Relaxed structures: I-42d CuInS2(110) on Pnma La2TiO5(001)

2 cells of CuInS2(110) on 2 of La2TiO5(001), with [1-10] along [010]; the film is strained by +0.8% and −1.0% in the plane and +0.3% along its normal. The learned potential PET-MAD placed the film on the substrate, for up to three pairs of terminations. DFT then relaxed up to 6 Å on each side of the interface, with the rest of the substrate held and the rest of the film rigid, and the same atoms of each slab alone.

The interface (24 Cu, 24 In, 32 La, 80 O, 48 S and 16 Ti atoms), relaxed in r2SCAN+rVV10:
224
Lattice="7.8388 0 0 0 10.9959 0 0 0 60.48" pbc="T T F"
O 2.942 2.511 7.805
O 6.861 2.511 7.805
La 0.976 3.834 8.029
La 4.895 3.834 8.029
O 2.947 8.784 8.372
O 6.867 8.784 8.372
O 2.945 5.235 8.668
O 6.864 5.235 8.668
Ti 0.974 8.959 8.8
Ti 4.893 8.959 8.8
O 0.979 10.551 9.507
O 4.898 10.551 9.507
La 2.939 1.129 9.709
La 6.858 1.129 9.709
O 0.978 2.503 9.935
O 4.897 2.503 9.935
O 0.983 7.912 10.235
O 4.902 7.912 10.235
La 2.944 6.413 10.536
La 6.863 6.413 10.536
O 0.984 5.174 11.322
O 4.904 5.174 11.322
O 2.937 2.94 11.623
O 6.856 2.94 11.623
Ti 0.994 3.421 11.606
Ti 4.913 3.421 11.606
O 2.939 10.926 11.873
O 6.859 10.926 11.873
La 0.98 9.537 12.297
La 4.899 9.537 12.297
O 2.94 8.006 12.611
O 6.86 8.006 12.611
O 0.98 3.003 13.395
O 4.899 3.003 13.395
La 2.939 1.494 13.7
La 6.859 1.494 13.7
O 0.98 0.092 14.168
O 4.899 0.092 14.168
O 0.98 8.112 14.421
O 4.899 8.112 14.421
Ti 2.939 7.625 14.459
Ti 6.859 7.625 14.459
O 2.939 5.906 14.938
O 6.859 5.906 14.938
La 0.98 4.445 15.446
La 4.899 4.445 15.446
O 2.939 3.089 15.608
O 6.859 3.089 15.608
O 2.939 8.587 16.089
O 6.859 8.587 16.089
La 0.98 9.943 16.252
La 4.899 9.943 16.252
O 2.939 0.408 16.759
O 6.859 0.408 16.759
Ti 2.939 2.127 17.238
Ti 6.859 2.127 17.238
O 0.98 2.614 17.277
O 4.899 2.614 17.277
O 0.98 5.59 17.53
O 4.899 5.59 17.53
La 2.939 6.992 17.997
La 6.859 6.992 17.997
O 0.98 8.501 18.303
O 4.899 8.501 18.303
O 2.939 2.495 19.084
O 6.859 2.495 19.084
La 0.98 4.004 19.389
La 4.899 4.004 19.389
O 2.939 5.406 19.857
O 6.859 5.406 19.857
O 2.939 8.382 20.11
O 6.859 8.382 20.11
Ti 0.98 8.868 20.148
Ti 4.899 8.868 20.148
O 0.98 10.588 20.627
O 4.899 10.588 20.627
La 2.939 1.053 21.135
La 6.859 1.053 21.135
O 0.98 2.409 21.297
O 4.899 2.409 21.297
O 0.98 7.906 21.778
O 4.899 7.906 21.778
La 2.939 6.551 21.941
La 6.859 6.551 21.941
O 0.98 5.09 22.448
O 4.899 5.09 22.448
Ti 0.98 3.371 22.927
Ti 4.899 3.371 22.927
O 2.939 2.884 22.966
O 6.859 2.884 22.966
O 2.939 10.904 23.219
O 6.859 10.904 23.219
La 0.98 9.502 23.686
La 4.899 9.502 23.686
O 2.939 7.993 23.992
O 6.859 7.993 23.992
O 0.99 3.003 24.818
O 4.89 3 24.777
La 2.938 1.457 25.128
La 6.862 1.464 25.123
O 0.982 0.11 25.422
O 4.912 10.993 25.543
O 4.894 7.326 25.653
Ti 6.917 7.544 25.791
Ti 3.002 7.555 25.79
O 0.968 8.13 25.793
O 7.124 5.828 26.262
O 2.702 5.925 26.528
La 4.912 4.834 26.561
La 0.966 4.319 27.035
O 3.136 8.718 27.216
O 6.663 3.13 27.295
O 6.676 8.647 27.286
O 3.095 3.185 27.439
La 0.988 9.861 27.526
O 2.825 0.562 27.622
O 7.02 0.544 27.652
La 4.919 10.195 27.812
O 4.97 5.907 28.481
Ti 3.073 1.911 28.717
Ti 6.813 1.968 28.657
O 4.905 1.728 28.996
O 0.927 5.491 28.996
La 2.951 6.982 29.055
O 0.83 2.506 29.159
La 6.815 7.076 29.286
O 1.016 8.366 29.321
O 4.811 8.544 29.631
In 0.881 4.071 30.728
S 2.687 0.142 30.818
Cu 0.955 9.608 30.938
S 6.898 10.948 30.876
S 3.117 5.062 31.256
In 4.693 9.788 31.307
S 6.635 5.132 31.387
Cu 4.906 3.922 31.839
S 0.85 8.115 32.772
Cu 2.712 1.045 32.931
In 6.975 1.216 33.044
S 1.089 2.649 32.98
Cu 6.849 6.748 33.004
S 4.706 2.221 33.148
In 2.879 6.696 33.121
S 4.961 8.099 33.116
S 2.965 10.758 34.835
Cu 0.923 3.883 34.905
S 6.938 5.316 34.853
In 0.913 9.384 34.946
In 4.868 3.927 34.964
Cu 4.846 9.444 34.993
S 2.766 5.269 35.123
S 6.718 10.77 35.066
S 0.819 2.535 36.801
S 4.738 8.033 36.801
In 2.893 1.17 36.911
Cu 6.807 1.167 36.91
Cu 2.888 6.665 36.91
In 6.813 6.668 36.911
S 4.963 2.541 37.022
S 1.043 8.039 37.022
S 3.005 5.288 38.749
S 6.924 10.786 38.749
In 0.933 3.919 38.859
Cu 4.849 3.916 38.865
Cu 0.93 9.414 38.865
In 4.853 9.417 38.859
S 6.698 5.285 38.969
S 2.779 10.783 38.969
S 4.738 2.535 40.701
S 0.819 8.033 40.701
Cu 2.888 1.167 40.81
In 6.813 1.17 40.811
In 2.893 6.668 40.811
Cu 6.807 6.665 40.81
S 1.043 2.541 40.922
S 4.963 8.039 40.922
S 6.924 5.288 42.649
S 3.005 10.786 42.649
Cu 0.93 3.916 42.766
In 4.853 3.919 42.759
In 0.933 9.417 42.759
Cu 4.849 9.414 42.766
S 2.779 5.285 42.869
S 6.698 10.783 42.869
S 0.819 2.535 44.602
S 4.738 8.033 44.602
In 2.893 1.17 44.711
Cu 6.807 1.167 44.71
Cu 2.888 6.665 44.71
In 6.813 6.668 44.711
S 4.963 2.541 44.822
S 1.043 8.039 44.822
S 3.005 5.288 46.549
S 6.924 10.786 46.549
In 0.933 3.919 46.659
Cu 4.849 3.916 46.666
Cu 0.93 9.414 46.666
In 4.853 9.417 46.659
S 6.698 5.285 46.769
S 2.779 10.783 46.769
S 4.749 2.552 48.496
S 0.83 8.05 48.496
Cu 2.907 1.18 48.617
In 6.796 1.158 48.614
In 2.876 6.655 48.614
Cu 6.826 6.678 48.617
S 1.034 2.525 48.722
S 4.954 8.022 48.722
S 7.015 5.249 50.419
S 3.095 10.746 50.419
In 4.924 3.966 50.554
S 2.767 5.212 50.632
In 1.004 9.464 50.554
S 6.686 10.71 50.632
Cu 0.95 3.699 50.724
Cu 4.87 9.197 50.724
Cu 6.833 1.538 51.914
Cu 2.914 7.036 51.914
In 2.76 1.615 51.984
In 6.679 7.113 51.984
S 4.937 2.566 52.582
S 1.017 8.064 52.582
S 0.744 2.621 52.713
S 4.664 8.119 52.713

The strained slab of I-42d CuInS2(110) alone (24 Cu, 24 In and 48 S atoms), relaxed in r2SCAN+rVV10:
96
Lattice="7.8388 0 0 0 10.9959 0 0 0 35.84" pbc="T T F"
S 6.597 5.384 7.001
S 2.679 10.882 7.001
S 2.976 5.327 7.109
S 6.896 10.825 7.109
In 0.793 4.38 7.693
In 4.713 9.877 7.692
Cu 4.857 4.29 7.769
Cu 0.938 9.788 7.769
Cu 2.907 0.997 8.968
Cu 6.827 6.495 8.968
In 6.872 1.228 9.146
S 4.72 2.485 9.073
In 2.953 6.726 9.146
S 0.801 7.983 9.074
S 1.128 2.521 9.275
S 5.048 8.019 9.275
S 6.917 5.291 10.974
S 2.997 10.789 10.974
Cu 0.944 3.935 11.091
In 4.833 3.933 11.098
In 0.913 9.431 11.098
Cu 4.863 9.433 11.091
S 2.778 5.32 11.209
S 6.697 10.818 11.209
S 0.816 2.551 12.936
S 4.736 8.049 12.936
In 2.891 1.187 13.045
Cu 6.805 1.184 13.044
Cu 2.886 6.682 13.044
In 6.811 6.684 13.045
S 4.961 2.558 13.156
S 1.041 8.056 13.156
S 3.002 5.305 14.883
S 6.922 10.803 14.883
In 0.931 3.936 14.993
Cu 4.847 3.932 15
Cu 0.928 9.43 15
In 4.851 9.434 14.993
S 6.696 5.301 15.104
S 2.777 10.799 15.104
S 4.736 2.551 16.836
S 0.816 8.049 16.836
Cu 2.886 1.184 16.944
In 6.811 1.187 16.945
In 2.891 6.684 16.945
Cu 6.805 6.682 16.944
S 1.041 2.558 17.057
S 4.961 8.056 17.057
S 6.922 5.305 18.783
S 3.002 10.803 18.783
Cu 0.928 3.932 18.9
In 4.851 3.936 18.894
In 0.931 9.434 18.894
Cu 4.847 9.43 18.9
S 2.777 5.301 19.004
S 6.696 10.799 19.004
S 0.816 2.551 20.736
S 4.736 8.049 20.736
In 2.891 1.187 20.846
Cu 6.805 1.184 20.845
Cu 2.886 6.682 20.845
In 6.811 6.684 20.846
S 4.961 2.558 20.957
S 1.041 8.056 20.957
S 3.002 5.305 22.684
S 6.922 10.803 22.684
In 0.931 3.936 22.794
Cu 4.847 3.932 22.8
Cu 0.928 9.43 22.8
In 4.851 9.434 22.794
S 6.696 5.301 22.904
S 2.777 10.799 22.904
S 4.747 2.568 24.631
S 0.828 8.066 24.631
In 6.793 1.174 24.748
In 2.874 6.672 24.748
Cu 2.904 1.197 24.751
Cu 6.824 6.694 24.751
S 1.032 2.541 24.856
S 4.952 8.039 24.856
S 7.012 5.265 26.554
S 3.093 10.763 26.554
In 4.922 3.983 26.688
In 1.002 9.481 26.688
S 2.764 5.229 26.766
S 6.684 10.727 26.766
Cu 0.948 3.715 26.858
Cu 4.867 9.213 26.858
Cu 6.831 1.554 28.049
Cu 2.912 7.052 28.049
In 2.758 1.632 28.119
In 6.677 7.13 28.119
S 4.934 2.582 28.717
S 1.015 8.08 28.717
S 0.742 2.637 28.847
S 4.662 8.135 28.847

The interface (24 Cu, 24 In, 32 La, 80 O, 48 S and 16 Ti atoms), relaxed in r2SCAN+rVV10:
224
Lattice="7.8388 0 0 0 10.9959 0 0 0 64" pbc="T T F"
La 2.939 7.465 7.772
La 6.859 7.465 7.772
O 0.976 6.422 8.112
O 4.895 6.422 8.112
O 0.981 9.132 8.274
O 4.9 9.132 8.274
O 2.94 8.225 10.002
O 6.86 8.225 10.002
Ti 0.977 8.872 10.039
Ti 4.897 8.872 10.039
O 0.979 10.458 10.866
O 4.899 10.458 10.866
La 2.939 1.049 11.079
La 6.858 1.049 11.079
O 0.979 2.314 11.188
O 4.898 2.314 11.188
O 0.981 7.804 11.719
O 4.9 7.804 11.719
La 2.941 6.545 11.895
La 6.86 6.545 11.895
O 0.983 5.094 12.451
O 4.902 5.094 12.451
O 2.938 2.851 12.822
O 6.858 2.851 12.822
Ti 0.985 3.352 12.753
Ti 4.905 3.352 12.753
O 2.939 10.923 13.08
O 6.858 10.923 13.08
La 0.98 9.512 13.476
La 4.899 9.512 13.476
O 2.939 7.957 13.817
O 6.859 7.957 13.817
O 0.98 3.003 14.613
O 4.899 3.003 14.613
La 2.939 1.494 14.918
La 6.859 1.494 14.918
O 0.98 0.092 15.386
O 4.899 0.092 15.386
O 0.98 8.112 15.639
O 4.899 8.112 15.639
Ti 2.939 7.625 15.678
Ti 6.859 7.625 15.678
O 2.939 5.906 16.156
O 6.859 5.906 16.156
La 0.98 4.445 16.664
La 4.899 4.445 16.664
O 2.939 3.089 16.826
O 6.859 3.089 16.826
O 2.939 8.587 17.308
O 6.859 8.587 17.308
La 0.98 9.943 17.47
La 4.899 9.943 17.47
O 2.939 0.408 17.977
O 6.859 0.408 17.977
Ti 2.939 2.127 18.456
Ti 6.859 2.127 18.456
O 0.98 2.614 18.495
O 4.899 2.614 18.495
O 0.98 5.59 18.748
O 4.899 5.59 18.748
La 2.939 6.992 19.215
La 6.859 6.992 19.215
O 0.98 8.501 19.521
O 4.899 8.501 19.521
O 2.939 2.495 20.302
O 6.859 2.495 20.302
La 0.98 4.004 20.607
La 4.899 4.004 20.607
O 2.939 5.406 21.075
O 6.859 5.406 21.075
O 2.939 8.382 21.328
O 6.859 8.382 21.328
Ti 0.98 8.868 21.366
Ti 4.899 8.868 21.366
O 0.98 10.588 21.845
O 4.899 10.588 21.845
La 2.939 1.053 22.353
La 6.859 1.053 22.353
O 0.98 2.409 22.515
O 4.899 2.409 22.515
O 0.98 7.906 22.997
O 4.899 7.906 22.997
La 2.939 6.551 23.159
La 6.859 6.551 23.159
O 0.98 5.09 23.666
O 4.899 5.09 23.666
Ti 0.98 3.371 24.145
Ti 4.899 3.371 24.145
O 2.939 2.884 24.184
O 6.859 2.884 24.184
O 2.939 10.904 24.437
O 6.859 10.904 24.437
La 0.98 9.502 24.904
La 4.899 9.502 24.904
O 2.939 7.993 25.21
O 6.859 7.993 25.21
O 0.978 3.028 26.005
O 4.9 3.027 26.005
La 2.939 1.478 26.344
La 6.858 1.48 26.34
O 0.976 0.079 26.73
O 4.904 0.077 26.731
O 0.98 8.13 27.02
O 4.899 8.129 27.021
Ti 2.938 7.657 27.081
Ti 6.858 7.656 27.082
O 2.937 5.918 27.462
O 6.859 5.917 27.464
La 0.983 4.452 27.898
La 4.894 4.454 27.897
O 2.937 3.213 28.103
O 6.859 3.217 28.114
O 2.939 8.704 28.644
O 6.859 8.703 28.645
La 0.98 9.964 28.734
La 4.899 9.963 28.736
O 2.941 0.577 28.925
O 6.858 0.572 28.96
Ti 2.936 2.162 29.772
Ti 6.864 2.174 29.773
O 0.988 2.863 29.895
O 4.887 2.892 29.889
O 2.953 1.809 31.515
O 6.844 1.915 31.523
La 4.861 3.161 32.42
La 1.011 3.115 32.463
O 2.926 4.244 32.776
O 6.867 4.266 32.974
Cu 3.036 5.343 34.441
S 1.183 6.729 34.377
S 4.752 6.825 34.438
In 6.818 5.622 34.532
S 0.809 1.075 34.573
S 5.007 1.117 34.642
Cu 6.846 0.011 35.22
In 2.868 0.163 35.368
S 2.925 3.916 36.324
Cu 1.098 2.506 36.392
S 7.145 3.997 36.538
Cu 4.945 7.77 36.455
In 1.036 7.925 36.481
S 6.751 9.244 36.529
In 5.078 2.711 36.644
S 3.152 9.226 36.767
S 1.143 1.161 38.336
S 5.068 6.571 38.392
In 2.971 5.236 38.45
Cu 6.938 5.232 38.465
Cu 2.991 10.778 38.461
In 6.923 10.757 38.49
S 4.851 1.153 38.581
S 0.925 6.62 38.601
S 6.806 3.872 40.32
S 2.887 9.369 40.32
In 1.042 2.507 40.43
Cu 4.956 2.504 40.429
Cu 1.036 8.002 40.429
In 4.961 8.005 40.43
S 3.111 3.878 40.541
S 7.031 9.376 40.541
S 5.073 1.127 42.268
S 1.153 6.625 42.268
Cu 2.998 5.252 42.385
In 6.921 5.256 42.378
In 3.001 10.754 42.378
Cu 6.917 10.75 42.385
S 0.928 1.124 42.488
S 4.847 6.622 42.488
S 2.887 3.872 44.221
S 6.806 9.369 44.221
Cu 1.036 2.504 44.329
In 4.961 2.507 44.33
In 1.042 8.005 44.33
Cu 4.956 8.002 44.329
S 7.031 3.878 44.441
S 3.111 9.376 44.441
S 1.153 1.127 46.168
S 5.073 6.625 46.168
In 3.001 5.256 46.278
Cu 6.917 5.252 46.285
Cu 2.998 10.75 46.285
In 6.921 10.754 46.278
S 4.847 1.124 46.389
S 0.928 6.622 46.389
S 6.806 3.872 48.121
S 2.887 9.369 48.121
In 1.042 2.507 48.23
Cu 4.956 2.504 48.229
Cu 1.036 8.002 48.229
In 4.961 8.005 48.23
S 3.111 3.878 48.341
S 7.031 9.376 48.341
S 5.073 1.127 50.068
S 1.153 6.625 50.068
Cu 2.998 5.252 50.185
In 6.921 5.256 50.178
In 3.001 10.754 50.178
Cu 6.917 10.75 50.185
S 0.928 1.124 50.289
S 4.847 6.622 50.289
S 2.898 3.889 52.015
S 6.817 9.387 52.015
Cu 1.055 2.517 52.136
In 4.944 2.494 52.133
In 1.025 7.992 52.133
Cu 4.975 8.015 52.136
S 7.022 3.861 52.241
S 3.102 9.359 52.241
S 1.244 1.087 53.938
S 5.163 6.585 53.938
In 3.072 5.303 54.073
In 6.992 10.801 54.073
S 4.835 1.051 54.151
Cu 6.938 5.035 54.243
S 0.915 6.549 54.151
Cu 3.018 10.533 54.243
Cu 4.982 2.874 55.434
Cu 1.063 8.373 55.434
In 0.909 2.952 55.504
In 4.828 8.45 55.504
S 3.085 3.903 56.101
S 7.005 9.401 56.101
S 6.731 3.958 56.232
S 2.812 9.456 56.232
